Relaxed structures from a DFT study of an O vacancy near the interface of Si4O5N2 on Si(001)

They can include metastable forms and reference structures, such as a clean host or a free molecule. Learned potentials proposed many of the starting structures, and made any amorphous part.

A periodic cell (H6N22O53Si154, charge +2), relaxed in r2SCAN:
235
Lattice="11.5491 0 0 0 11.5491 0 -0.5436 -0.5228 28.8671" pbc="T T T"
O 10.926 7.276 0.165
O 0.383 11.363 0.321
O 3.294 11.367 0.343
Si 10.286 11.426 0.49
Si 2.187 3.574 0.623
Si 9.29 3.831 0.557
Si 4.939 11.313 0.617
Si 5.2 3.462 0.786
Si 4.698 7.381 0.771
Si 9.481 7.434 0.996
Si 2.339 7.549 1.012
Si 1.835 11.364 1.12
Si 9.552 1.794 1.825
O 5.698 8.159 1.812
Si 5.473 5.446 1.944
Si 1.765 5.519 2.028
Si 9.54 9.577 1.957
Si 5.485 1.591 2.085
Si 1.831 1.851 2.235
Si 9.35 5.511 2.231
Si 5.549 9.726 2.301
Si 1.825 9.398 2.354
Si 7.57 1.759 3.256
Si 11.349 1.876 3.407
Si 7.361 5.642 3.407
Si 11.377 5.555 3.421
Si 7.624 9.698 3.409
Si 3.653 5.555 3.461
Si 11.337 9.469 3.492
Si 3.706 1.747 3.605
Si 3.68 9.559 3.724
Si 7.486 3.688 4.729
Si 7.495 7.642 4.705
Si 7.586 -0.022 4.828
Si 11.354 7.506 4.801
Si 11.369 11.454 4.78
Si 3.705 3.703 4.905
Si 11.371 3.714 4.87
Si 3.699 7.499 4.859
Si 3.655 11.451 5.029
Si 9.403 7.559 6.127
Si 1.677 -0.093 6.238
Si 5.658 -0.102 6.218
Si 9.48 -0.074 6.192
Si 1.75 3.705 6.224
Si 5.641 3.691 6.212
Si 9.404 3.726 6.157
Si 1.734 7.546 6.169
Si 5.635 7.574 6.176
Si 5.641 5.645 7.548
Si 9.421 5.653 7.532
Si 1.719 9.488 7.522
Si 5.614 9.499 7.546
Si 9.444 9.502 7.501
Si 1.731 1.8 7.603
Si 5.621 1.787 7.592
Si 9.455 1.821 7.57
Si 1.745 5.644 7.571
Si 3.677 1.774 8.92
Si 7.534 1.777 8.937
Si 11.367 1.805 8.947
Si 3.695 5.655 8.91
Si 7.532 5.654 8.937
Si 11.353 5.657 8.916
Si 3.651 9.515 8.867
Si 7.535 9.51 8.9
Si 11.358 9.51 8.887
Si 3.66 7.613 10.248
Si -0.17 -0.14 10.296
Si 3.659 -0.148 10.28
Si 7.523 -0.14 10.31
Si -0.17 3.72 10.282
Si 3.68 3.701 10.254
Si 7.52 3.704 10.263
Si -0.17 7.609 10.258
Si 7.53 7.601 10.268
Si 1.767 3.683 11.633
Si 5.596 3.707 11.621
Si 9.437 3.664 11.604
Si 1.745 7.586 11.649
Si 9.462 7.63 11.616
Si 5.584 7.68 11.605
Si 1.758 -0.15 11.682
Si 5.566 -0.142 11.658
Si 9.458 -0.136 11.666
Si 9.482 5.634 12.825
Si 5.53 5.714 12.84
Si 5.561 1.781 13.008
Si 9.446 1.776 13.039
Si 1.755 5.614 12.952
Si 1.746 1.776 13.051
Si 1.803 9.483 13.075
Si 5.613 9.542 13.103
Si 9.449 9.515 13.062
Si 7.517 5.793 14.038
Si -0.217 5.458 14.247
Si 3.687 5.695 14.311
Si -0.187 1.724 14.44
Si 7.483 1.738 14.376
Si 3.669 1.829 14.437
Si -0.158 9.439 14.399
Si 3.711 9.481 14.526
Si 7.556 9.645 14.509
Si 7.32 3.873 15.274
Si -0.125 7.381 15.524
Si 7.525 7.568 15.579
Si 3.608 3.825 15.742
Si -0.185 -0.22 15.808
Si 3.728 -0.083 15.818
Si -0.26 3.631 15.826
Si 3.73 7.496 15.872
Si 7.616 0.001 16.054
Si 9.059 3.869 16.751
Si 5.623 4.462 16.8
Si 9.481 7.095 16.78
Si 5.777 6.818 16.948
Si 1.678 6.901 16.939
Si 1.741 0.184 17.038
H 1.717 1.683 17.036
Si 1.704 4.386 17.079
Si 5.571 -0.028 17.323
N 9.279 5.438 17.403
Si 9.679 -0.029 17.489
O 8.295 2.768 17.77
O 1.354 7.87 18.227
O 5.355 10.12 18.207
O 6.044 3.966 18.339
N 5.64 1.357 18.432
N 9.759 7.641 18.413
O 10.237 1.127 18.537
O 6.281 6.988 18.499
O 9.461 10.237 18.454
Si 6.896 2.606 18.613
O 1.984 3.71 18.551
Si 9.687 6.012 18.95
Si 1.838 -0.049 19.381
O 11.123 5.448 19.445
Si 9.373 8.943 19.427
N 3.555 -0.097 19.615
O 3.406 8.673 19.554
Si 4.42 9.944 19.556
Si 1.797 8.384 19.694
Si 4.532 1.328 19.805
Si 7.123 7.067 19.89
Si 10.862 1.329 20.047
N 1.039 1.492 19.955
Si 1.918 3.043 20.04
N 7.788 8.667 20.019
O 7.404 2.317 20.11
N 8.466 5.922 20.118
N 1.179 9.998 20.071
N 3.477 2.529 20.586
O 1.344 7.105 20.671
O 7.553 -0.303 20.81
Si 0.431 5.706 20.811
O 10.361 9.03 20.762
O 5.403 9.706 20.815
O 10.597 -0.001 20.918
O 10.139 2.511 20.894
H 6.12 6.836 20.93
O 1.309 4.299 20.969
Si 7.007 9.745 21.08
Si 7.045 1.184 21.241
Si -0.116 10.195 21.195
N 5.365 1.161 21.35
Si 8.995 5.646 21.728
N 10.729 5.881 22.015
H 2.896 0.522 22.095
Si 3.878 1.609 22.09
O 8.613 4.158 22.228
Si 9.246 2.676 22.265
O 7.994 1.652 22.461
O 8.079 6.694 22.558
O 7.305 9.271 22.614
O 0.51 10.356 22.693
Si 7.22 7.817 23.329
O 5.632 7.43 23.391
O 10.175 2.445 23.559
O 3.956 2.021 23.67
H 1.187 4.671 23.72
Si 10.949 6.168 23.703
O 10.806 7.749 24.075
Si 0.99 10.879 24.179
H 7.041 4.413 24.325
N 0.843 5.444 24.276
O 2.5 -0.086 24.371
O 3.225 8.102 24.367
O 9.641 5.538 24.453
O 0.039 0.547 24.65
Si 4.697 7.503 24.708
Si 3.574 1.003 24.923
Si 10.457 1.655 24.936
N 7.833 7.741 24.933
N 7.106 4.951 25.18
N 0.878 9.485 25.165
Si 8.384 6.08 25.317
O 4.885 0.206 25.441
O 4.595 6.017 25.397
Si 10.903 8.749 25.355
O 9.78 9.905 25.443
O 9.166 0.907 25.575
Si 2.189 8.488 25.576
Si 1.328 5.525 25.926
N 5.369 8.569 25.877
O 10.938 2.769 25.995
Si 7.05 8.8 26.059
N 7.255 10.519 26.051
O 3.027 1.906 26.157
Si 5.73 5.131 26.173
O 1.776 7.048 26.195
Si 8.88 11.006 26.233
O 2.461 4.438 26.324
Si 5.894 -0.148 26.673
O 10.864 7.903 26.73
N 5.089 3.645 26.756
O 2.949 9.28 26.756
Si 3.39 3.28 26.965
N 0.001 5.237 26.998
N 8.861 6.127 26.951
Si -0.403 3.606 27.346
Si 4.45 8.98 27.254
O 6.406 1.237 27.351
Si 10.455 6.492 27.422
O 6.275 5.941 27.503
O 7.434 8.334 27.577
O 9.217 11.032 27.832
Si 6.073 2.735 27.896
N 5.09 10.456 27.919
Si 7.62 6.751 27.962
O 0.731 2.803 28.171
O 4.385 7.725 28.275
O 7.47 3.373 28.408
O 9.937 3.623 28.395
H 1.325 7.257 28.503
N 3.183 3.091 28.709

A periodic cell (H6N22O53Si154), relaxed in r2SCAN:
235
Lattice="11.5491 0 0 0 11.5491 0 -0.5436 -0.5228 28.8671" pbc="T T T"
O 10.935 7.28 0.168
O 0.396 11.366 0.297
O 3.303 11.368 0.317
Si 10.302 11.423 0.502
Si 2.192 3.583 0.643
Si 9.301 3.829 0.571
Si 4.942 11.313 0.629
Si 5.204 3.468 0.803
Si 4.702 7.385 0.779
Si 9.493 7.441 1.014
Si 2.352 7.561 1.028
Si 1.847 11.368 1.115
Si 9.567 1.793 1.82
O 5.719 8.164 1.8
Si 5.479 5.452 1.948
Si 1.769 5.53 2.022
Si 9.56 9.584 1.958
Si 5.487 1.591 2.082
Si 1.846 1.846 2.223
Si 9.359 5.512 2.231
Si 5.558 9.732 2.294
Si 1.838 9.421 2.351
Si 7.578 1.761 3.254
Si 11.364 1.875 3.409
Si 7.368 5.648 3.411
Si 11.387 5.563 3.43
Si 7.634 9.699 3.404
Si 3.659 5.566 3.466
Si 11.358 9.463 3.498
Si 3.712 1.748 3.612
Si 3.701 9.565 3.722
Si 7.493 3.689 4.725
Si 7.502 7.647 4.704
Si 7.595 -0.019 4.822
Si 11.356 7.511 4.805
Si 11.379 11.459 4.771
Si 3.712 3.707 4.899
Si 11.381 3.714 4.862
Si 3.703 7.513 4.856
Si 3.664 -0.089 5.025
Si 9.41 7.555 6.134
Si 1.689 -0.097 6.236
Si 5.666 -0.103 6.217
Si 9.493 -0.076 6.187
Si 1.758 3.705 6.226
Si 5.648 3.693 6.212
Si 9.413 3.725 6.157
Si 1.74 7.543 6.174
Si 5.641 7.574 6.179
Si 9.423 5.651 7.538
Si 1.719 9.491 7.52
Si 5.62 9.5 7.547
Si 9.448 9.504 7.504
Si 1.736 1.798 7.6
Si 5.63 1.786 7.59
Si 9.461 1.819 7.569
Si 1.75 5.645 7.574
Si 5.652 5.646 7.55
Si 3.685 1.772 8.919
Si 7.541 1.776 8.941
Si 7.538 5.648 8.948
Si 3.702 5.652 8.914
Si 11.359 5.651 8.923
Si 3.652 9.513 8.867
Si 7.542 9.508 8.906
Si 11.365 9.505 8.893
Si 11.375 1.803 8.951
Si 3.662 -0.15 10.281
Si -0.169 -0.141 10.304
Si 7.527 -0.143 10.319
Si -0.168 3.715 10.293
Si 3.688 3.696 10.26
Si 7.526 3.699 10.275
Si -0.169 7.608 10.268
Si 3.664 7.615 10.253
Si 7.536 7.601 10.279
Si 1.775 3.677 11.638
Si 5.601 3.702 11.63
Si 9.442 3.66 11.617
Si 9.468 7.624 11.627
Si 5.587 7.677 11.61
Si 1.766 -0.153 11.686
Si 5.567 -0.144 11.662
Si 9.461 -0.139 11.679
Si 1.751 7.578 11.654
Si 9.485 5.631 12.843
Si 5.54 5.712 12.85
Si 5.564 1.774 13.019
Si 1.758 5.606 12.964
Si 1.748 1.772 13.062
Si 9.447 1.776 13.057
Si 1.805 9.48 13.081
Si 5.617 9.54 13.113
Si 9.452 9.511 13.076
Si 7.52 5.789 14.045
Si -0.212 5.453 14.253
Si 3.696 5.689 14.313
Si -0.182 1.723 14.446
Si 7.482 1.737 14.384
Si 3.675 1.827 14.442
Si -0.15 9.434 14.403
Si 3.714 9.475 14.531
Si 7.558 9.64 14.517
Si 7.33 3.872 15.289
Si -0.125 7.377 15.534
Si 7.53 7.563 15.595
Si -0.185 -0.224 15.817
Si 3.734 -0.087 15.825
Si -0.262 3.626 15.842
Si 3.612 3.823 15.753
Si 3.733 7.488 15.878
Si 7.62 -0.001 16.064
Si 9.066 3.868 16.754
Si 5.625 4.457 16.806
Si 9.485 7.096 16.782
Si 1.683 6.893 16.937
Si 1.746 0.182 17.037
Si 5.779 6.811 16.951
H 1.728 1.68 17.055
Si 1.705 4.382 17.077
Si 5.578 -0.031 17.322
N 9.282 5.439 17.415
Si 9.678 -0.032 17.487
O 8.302 2.769 17.788
O 1.365 7.859 18.237
O 5.36 10.12 18.222
N 5.647 1.353 18.444
O 6.042 3.963 18.354
N 9.768 7.64 18.424
O 10.239 1.121 18.547
O 6.277 6.986 18.512
O 9.467 10.24 18.471
Si 6.9 2.607 18.617
O 1.987 3.716 18.562
Si 9.693 6.011 18.952
Si 1.841 -0.05 19.375
Si 9.38 8.942 19.432
O 11.126 5.444 19.46
N 3.557 -0.098 19.629
O 3.41 8.673 19.573
Si 4.425 9.944 19.564
Si 1.801 8.381 19.698
Si 4.537 1.326 19.809
Si 7.128 7.065 19.892
Si 10.866 1.326 20.05
N 1.043 1.492 19.963
Si 1.921 3.043 20.043
N 7.793 8.666 20.026
O 7.403 2.321 20.121
N 8.473 5.923 20.127
N 1.181 9.995 20.074
N 3.481 2.528 20.593
O 1.349 7.104 20.684
O 7.557 -0.302 20.82
Si 0.436 5.705 20.82
O 10.363 9.031 20.775
O 5.407 9.707 20.826
O 10.605 0.001 20.931
O 10.143 2.508 20.902
H 6.133 6.836 20.941
O 1.315 4.298 20.982
Si 7.012 9.744 21.084
Si 7.047 1.185 21.247
Si -0.109 10.195 21.2
N 5.367 1.159 21.36
Si 9.002 5.648 21.733
N 10.735 5.88 22.024
H 2.895 0.522 22.103
Si 3.879 1.608 22.094
O 8.619 4.158 22.235
Si 9.25 2.675 22.272
O 7.996 1.653 22.468
O 8.087 6.695 22.566
O 7.312 9.271 22.619
O 0.522 10.358 22.697
Si 7.228 7.818 23.336
O 5.64 7.431 23.395
O 10.178 2.444 23.567
O 3.959 2.025 23.672
H 1.183 4.667 23.726
Si 10.954 6.171 23.71
O 10.815 7.753 24.077
Si 0.999 10.882 24.185
H 7.048 4.42 24.33
N 0.849 5.446 24.279
O 2.508 -0.08 24.377
O 3.235 8.101 24.367
O 9.645 5.544 24.458
O 0.047 0.55 24.649
Si 4.707 7.505 24.717
Si 3.583 1.011 24.933
Si 10.466 1.659 24.947
N 7.841 7.747 24.937
N 7.113 4.957 25.184
N 0.888 9.486 25.165
Si 8.39 6.086 25.329
O 4.897 0.213 25.439
O 4.605 6.018 25.4
Si 10.912 8.752 25.361
O 9.79 9.909 25.445
O 9.177 0.907 25.582
Si 2.2 8.489 25.578
Si 1.334 5.525 25.932
N 5.377 8.574 25.879
O 10.954 2.773 25.998
N 7.262 10.525 26.049
Si 7.056 8.806 26.065
O 3.037 1.914 26.162
Si 5.739 5.132 26.184
O 1.784 7.049 26.19
Si 8.888 11.007 26.247
O 2.469 4.438 26.318
Si 5.899 -0.144 26.681
O 10.875 7.902 26.73
O 2.962 9.284 26.749
N 5.098 3.649 26.762
Si 3.397 3.286 26.983
N 0.007 5.239 26.998
N 8.87 6.136 26.956
O 6.41 1.245 27.349
Si 4.46 8.984 27.264
Si -0.394 3.607 27.358
Si 10.465 6.494 27.432
O 6.289 5.951 27.502
O 7.443 8.339 27.579
O 9.222 11.026 27.838
Si 6.077 2.739 27.916
N 5.1 10.459 27.918
Si 7.632 6.758 27.978
O 0.741 2.81 28.178
O 4.389 7.72 28.267
O 7.479 3.374 28.412
O 9.934 3.63 28.384
H 1.346 7.259 28.513
N 3.188 3.104 28.713

A periodic cell (H6N22O53Si154), relaxed in r2SCAN:
235
Lattice="11.5491 0 0 0 11.5491 0 -0.5436 -0.5228 28.8671" pbc="T T T"
O 10.928 7.281 0.16
O 0.376 11.354 0.307
O 3.282 11.366 0.314
Si 10.282 11.42 0.504
Si 2.222 3.614 0.648
Si 9.318 3.843 0.566
Si 4.924 11.371 0.622
Si 5.245 3.514 0.828
Si 4.686 7.902 0.86
O 5.627 6.586 1.047
Si 9.48 7.436 0.994
Si 2.349 7.584 1.031
Si 1.829 11.367 1.12
Si 9.553 1.787 1.813
Si 9.524 9.56 1.948
Si 1.817 5.541 2.04
Si 5.48 1.614 2.067
Si 1.84 1.854 2.21
Si 5.582 5.382 2.173
Si 9.384 5.509 2.235
Si 5.434 9.633 2.174
Si 1.782 9.415 2.355
Si 7.57 1.687 3.248
Si 7.526 9.52 3.304
Si 11.356 1.863 3.399
Si 11.413 5.557 3.429
Si 3.662 5.55 3.532
Si 7.473 5.531 3.546
Si 11.311 9.45 3.504
Si 3.705 1.721 3.603
Si 3.672 9.51 3.698
Si 7.506 7.569 4.745
Si 7.534 11.389 4.741
Si 7.528 3.561 4.794
Si 11.35 7.496 4.812
Si 11.355 11.442 4.766
Si 3.711 3.661 4.921
Si 11.386 3.695 4.859
Si 3.682 7.497 4.893
Si 3.649 11.411 4.999
Si 9.442 11.406 6.142
Si 5.648 3.641 6.233
Si 1.753 3.67 6.236
Si 9.441 3.661 6.193
Si 1.721 7.525 6.198
Si 5.63 7.532 6.199
Si 9.417 7.522 6.158
Si 1.675 11.42 6.22
Si 5.647 11.395 6.198
Si 9.418 5.608 7.549
Si 1.707 9.474 7.531
Si 9.444 9.473 7.511
Si 5.623 1.729 7.591
Si 9.45 1.74 7.564
Si 1.727 1.757 7.599
Si 1.74 5.614 7.582
Si 5.644 5.603 7.563
Si 5.611 9.466 7.553
Si 3.676 1.731 8.918
Si 7.534 1.737 8.941
Si 11.365 1.744 8.948
Si 3.692 5.618 8.921
Si 11.352 5.615 8.932
Si 3.643 9.485 8.872
Si 7.535 9.479 8.909
Si 11.357 9.482 8.904
Si 7.531 5.616 8.956
Si -0.172 -0.175 10.323
Si 3.655 -0.182 10.29
Si 7.521 -0.174 10.326
Si -0.181 3.67 10.286
Si 3.68 3.659 10.259
Si 7.518 3.663 10.275
Si -0.176 7.579 10.27
Si 3.656 7.585 10.256
Si 7.529 7.573 10.282
Si 1.764 3.643 11.633
Si 9.434 3.631 11.617
Si 5.593 3.674 11.629
Si 9.461 7.601 11.63
Si 5.579 7.654 11.612
Si 1.763 -0.18 11.697
Si 5.562 -0.168 11.667
Si 9.454 -0.163 11.688
Si 1.743 7.553 11.657
Si 9.478 5.605 12.84
Si 5.533 5.688 12.847
Si 5.559 1.752 13.022
Si 1.749 5.577 12.959
Si 1.742 1.749 13.066
Si 9.439 1.754 13.062
Si 1.8 9.455 13.088
Si 5.611 9.518 13.117
Si 9.446 9.489 13.081
Si 7.513 5.771 14.042
Si -0.218 5.434 14.252
Si 3.688 5.669 14.309
Si -0.188 1.708 14.448
Si 7.476 1.723 14.388
Si 3.67 1.811 14.444
Si -0.156 9.418 14.408
Si 3.71 9.459 14.535
Si 7.552 9.625 14.521
Si 7.324 3.859 15.291
Si -0.13 7.36 15.532
Si 7.525 7.547 15.59
Si -0.187 -0.236 15.819
Si 3.732 -0.1 15.828
Si -0.27 3.613 15.844
Si 3.605 3.809 15.753
Si 3.728 7.471 15.875
Si 7.616 -0.012 16.069
Si 9.059 3.862 16.758
Si 5.617 4.449 16.803
Si 9.481 7.087 16.78
Si 5.774 6.802 16.95
Si 1.679 6.884 16.936
Si 1.744 0.178 17.037
H 1.727 1.677 17.045
Si 1.697 4.375 17.075
Si 5.574 -0.034 17.328
N 9.275 5.433 17.419
Si 9.678 -0.032 17.486
O 8.294 2.765 17.791
O 1.367 7.857 18.233
O 5.354 10.118 18.226
N 5.644 1.35 18.449
O 6.032 3.962 18.353
N 9.765 7.64 18.419
O 10.236 1.128 18.54
O 6.274 6.986 18.508
O 9.474 10.242 18.471
Si 6.892 2.609 18.62
O 1.977 3.715 18.561
Si 9.688 6.013 18.953
Si 1.837 -0.046 19.375
Si 9.382 8.943 19.429
O 11.12 5.445 19.461
N 3.552 -0.095 19.635
O 3.407 8.675 19.579
Si 4.42 9.947 19.57
Si 1.797 8.383 19.695
Si 4.532 1.328 19.814
Si 7.124 7.076 19.889
Si 10.858 1.333 20.046
N 1.036 1.495 19.964
Si 1.914 3.046 20.042
N 7.79 8.678 20.017
O 7.392 2.341 20.127
N 8.469 5.936 20.129
N 1.175 9.998 20.065
N 3.475 2.535 20.588
O 1.345 7.108 20.681
O 7.55 -0.282 20.803
Si 0.431 5.71 20.82
O 10.363 9.034 20.774
O 5.408 9.715 20.829
O 10.59 0.003 20.918
O 10.138 2.514 20.903
H 6.129 6.85 20.938
O 1.311 4.303 20.982
Si 7.014 9.762 21.074
Si 7.041 1.201 21.249
Si -0.113 10.205 21.192
N 5.361 1.172 21.368
Si 8.998 5.666 21.736
N 10.733 5.894 22.025
H 2.897 0.538 22.113
Si 3.872 1.631 22.097
O 8.611 4.176 22.23
Si 9.244 2.693 22.271
O 7.995 1.665 22.469
O 8.086 6.72 22.565
O 7.333 9.303 22.608
O 0.534 10.399 22.679
Si 7.229 7.852 23.326
O 5.637 7.484 23.367
O 10.166 2.484 23.572
O 3.933 2.08 23.666
H 1.228 4.744 23.724
Si 10.953 6.199 23.71
O 10.794 7.783 24.067
Si 0.996 10.924 24.172
H 7.071 4.434 24.303
N 0.857 5.499 24.286
O 3.222 8.144 24.335
O 2.5 -0.027 24.392
O 9.645 5.57 24.456
O 0.037 0.586 24.63
Si 4.701 7.563 24.686
Si 3.574 1.073 24.938
Si 10.47 1.7 24.949
N 7.831 7.784 24.93
N 7.107 4.992 25.145
N 0.867 9.521 25.137
Si 8.383 6.119 25.315
Si 10.897 8.785 25.348
O 4.909 0.298 25.425
O 4.599 6.071 25.356
O 9.778 9.945 25.438
Si 2.19 8.543 25.545
O 9.188 0.952 25.602
N 5.369 8.659 25.831
Si 1.348 5.583 25.939
O 10.981 2.807 25.996
N 7.26 10.583 26.043
Si 5.732 5.185 26.14
Si 7.049 8.859 26.051
O 3.04 1.978 26.174
O 1.797 7.112 26.196
Si 8.888 11.046 26.247
O 2.485 4.503 26.334
Si 5.915 -0.051 26.668
O 10.87 7.937 26.721
O 2.949 9.412 26.665
N 5.106 3.71 26.761
N 8.867 6.17 26.942
Si 3.411 3.349 26.999
N 0.014 5.28 26.993
Si 4.442 9.13 27.189
O 6.446 1.33 27.333
Si -0.365 3.642 27.356
O 6.287 6.038 27.416
Si 10.46 6.525 27.419
O 7.442 8.391 27.565
O 9.216 11.041 27.838
Si 6.099 2.818 27.911
N 5.082 10.574 27.894
Si 7.619 6.8 27.951
O 0.793 2.865 28.163
O 4.37 7.892 28.205
O 7.504 3.453 28.403
O 9.971 3.623 28.395
H 1.338 7.247 28.513
N 3.228 3.171 28.738

A periodic cell (H6N22O53Si154, charge +1, net moment 1 μB), relaxed in r2SCAN:
235
Lattice="11.5491 0 0 0 11.5491 0 -0.5436 -0.5228 28.8671" pbc="T T T"
O 10.928 7.278 0.164
O 0.386 11.364 0.308
O 3.295 11.367 0.329
Si 10.29 11.424 0.494
Si 2.186 3.578 0.63
Si 9.292 3.829 0.561
Si 4.937 11.313 0.621
Si 5.199 3.464 0.792
Si 4.696 7.382 0.771
Si 9.484 7.438 1.002
Si 2.342 7.555 1.018
Si 1.837 11.365 1.116
Si 9.556 1.793 1.82
O 5.703 8.16 1.805
Si 5.473 5.448 1.943
Si 1.765 5.524 2.023
Si 9.546 9.58 1.955
Si 5.483 1.59 2.081
Si 1.835 1.848 2.228
Si 9.352 5.511 2.228
Si 5.55 9.728 2.296
Si 1.828 9.409 2.351
Si 7.571 1.759 3.253
Si 11.353 1.875 3.405
Si 7.362 5.644 3.406
Si 11.379 5.559 3.423
Si 7.625 9.698 3.404
Si 3.653 5.559 3.461
Si 11.344 9.466 3.493
Si 3.706 1.746 3.606
Si 3.687 9.561 3.721
Si 7.487 3.688 4.724
Si 7.496 7.643 4.701
Si 7.588 -0.022 4.823
Si 11.352 7.508 4.801
Si 11.37 11.456 4.774
Si 3.706 3.704 4.9
Si 11.373 3.714 4.864
Si 3.698 7.504 4.856
Si 3.656 11.455 5.025
Si 9.403 7.557 6.128
Si 1.68 -0.096 6.234
Si 5.66 -0.103 6.216
Si 9.483 -0.076 6.188
Si 1.751 3.704 6.222
Si 5.642 3.69 6.21
Si 9.406 3.725 6.155
Si 1.734 7.544 6.169
Si 5.635 7.573 6.175
Si 5.644 5.644 7.546
Si 9.42 5.651 7.533
Si 1.716 9.489 7.519
Si 5.614 9.498 7.544
Si 9.443 9.502 7.5
Si 1.731 1.798 7.599
Si 5.622 1.786 7.589
Si 9.456 1.819 7.567
Si 1.745 5.644 7.57
Si 3.678 1.772 8.917
Si 7.535 1.776 8.937
Si 11.368 1.803 8.947
Si 3.696 5.653 8.909
Si 7.532 5.65 8.94
Si 11.353 5.653 8.917
Si 3.648 9.513 8.864
Si 7.536 9.508 8.9
Si 11.358 9.507 8.888
Si 3.659 7.613 10.248
Si 3.657 -0.15 10.278
Si -0.172 -0.141 10.298
Si 7.522 -0.143 10.312
Si -0.171 3.717 10.285
Si 3.681 3.697 10.255
Si 7.52 3.701 10.267
Si -0.172 7.607 10.26
Si 7.53 7.6 10.271
Si 1.769 3.679 11.633
Si 5.596 3.704 11.623
Si 9.437 3.662 11.608
Si 1.745 7.581 11.649
Si 9.462 7.626 11.619
Si 5.582 7.678 11.604
Si 1.76 -0.152 11.681
Si 5.563 -0.143 11.657
Si 9.457 -0.138 11.67
Si 9.481 5.632 12.832
Si 5.532 5.713 12.842
Si 5.559 1.776 13.011
Si 9.443 1.776 13.046
Si 1.753 5.608 12.956
Si 1.744 1.773 13.053
Si 1.801 9.48 13.075
Si 5.612 9.54 13.105
Si 9.448 9.513 13.066
Si 7.515 5.791 14.038
Si -0.217 5.455 14.248
Si 3.688 5.691 14.309
Si -0.187 1.723 14.44
Si 7.479 1.738 14.377
Si 3.669 1.827 14.436
Si -0.157 9.436 14.398
Si 3.709 9.477 14.525
Si 7.554 9.642 14.51
Si 7.323 3.873 15.279
Si -0.129 7.379 15.526
Si 7.524 7.565 15.584
Si 3.607 3.823 15.745
Si -0.189 -0.223 15.81
Si 3.728 -0.086 15.818
Si -0.265 3.628 15.832
Si 3.728 7.491 15.872
Si 7.615 0 16.057
Si 9.059 3.869 16.75
Si 5.621 4.459 16.799
Si 9.48 7.096 16.777
Si 5.775 6.814 16.947
Si 1.677 6.896 16.934
Si 1.74 0.182 17.034
H 1.721 1.681 17.043
Si 1.701 4.383 17.074
Si 5.571 -0.029 17.319
N 9.277 5.439 17.406
Si 9.675 -0.031 17.485
O 8.296 2.768 17.776
O 1.357 7.864 18.229
O 5.354 10.12 18.212
O 6.04 3.965 18.343
N 5.64 1.355 18.435
N 9.76 7.641 18.415
O 10.235 1.124 18.539
O 6.275 6.987 18.502
O 9.46 10.239 18.46
Si 6.895 2.607 18.612
O 1.982 3.713 18.553
Si 9.687 6.012 18.948
Si 1.836 -0.049 19.375
O 11.121 5.446 19.45
Si 9.373 8.943 19.427
N 3.552 -0.097 19.619
O 3.405 8.673 19.561
Si 4.419 9.944 19.557
Si 1.796 8.382 19.693
Si 4.531 1.328 19.804
Si 7.122 7.066 19.888
Si 10.86 1.328 20.046
N 1.038 1.492 19.956
Si 1.916 3.043 20.038
N 7.787 8.667 20.02
O 7.399 2.32 20.112
N 8.466 5.923 20.12
N 1.177 9.997 20.069
N 3.475 2.529 20.586
O 1.343 7.105 20.675
O 7.552 -0.302 20.813
Si 0.43 5.706 20.812
O 10.358 9.031 20.765
O 5.402 9.707 20.818
O 10.598 0 20.923
O 10.138 2.51 20.896
H 6.123 6.836 20.932
O 1.309 4.3 20.972
Si 7.006 9.745 21.079
Si 7.042 1.185 21.241
Si -0.116 10.195 21.194
N 5.362 1.16 21.352
Si 8.995 5.648 21.728
N 10.728 5.88 22.017
H 2.89 0.523 22.096
Si 3.875 1.608 22.089
O 8.613 4.159 22.229
Si 9.245 2.676 22.266
O 7.991 1.654 22.462
O 8.08 6.695 22.56
O 7.305 9.271 22.614
O 0.513 10.355 22.692
Si 7.22 7.818 23.329
O 5.633 7.431 23.391
O 10.172 2.445 23.56
O 3.954 2.023 23.669
H 1.187 4.673 23.718
Si 10.948 6.168 23.704
O 10.807 7.75 24.075
Si 0.991 10.88 24.179
H 7.042 4.415 24.327
N 0.842 5.444 24.275
O 2.5 -0.083 24.372
O 3.226 8.102 24.365
O 9.64 5.54 24.454
O 0.039 0.548 24.645
Si 4.699 7.504 24.71
Si 3.575 1.007 24.925
Si 10.459 1.657 24.938
N 7.833 7.744 24.932
N 7.106 4.954 25.18
N 0.88 9.486 25.163
Si 8.384 6.083 25.32
O 4.888 0.21 25.437
O 4.597 6.018 25.397
Si 10.904 8.75 25.356
O 9.782 9.907 25.442
O 9.169 0.908 25.577
Si 2.19 8.488 25.575
Si 1.327 5.525 25.926
N 5.369 8.572 25.875
O 10.945 2.769 25.994
N 7.255 10.522 26.048
Si 7.05 8.803 26.059
O 3.029 1.91 26.157
Si 5.731 5.132 26.177
O 1.776 7.048 26.19
Si 8.881 11.007 26.237
O 2.462 4.439 26.319
Si 5.893 -0.146 26.674
O 10.865 7.904 26.729
N 5.09 3.647 26.757
O 2.952 9.281 26.751
Si 3.39 3.283 26.971
N 0 5.239 26.995
N 8.862 6.132 26.951
O 6.404 1.241 27.348
Si -0.402 3.606 27.349
Si 4.452 8.982 27.257
Si 10.457 6.494 27.424
O 6.279 5.946 27.501
O 7.434 8.337 27.575
O 9.217 11.029 27.832
Si 6.071 2.737 27.903
N 5.091 10.458 27.917
Si 7.622 6.755 27.967
O 0.731 2.807 28.173
O 4.385 7.723 28.269
O 7.47 3.374 28.408
O 9.931 3.625 28.385
H 1.333 7.259 28.506
N 3.182 3.097 28.708
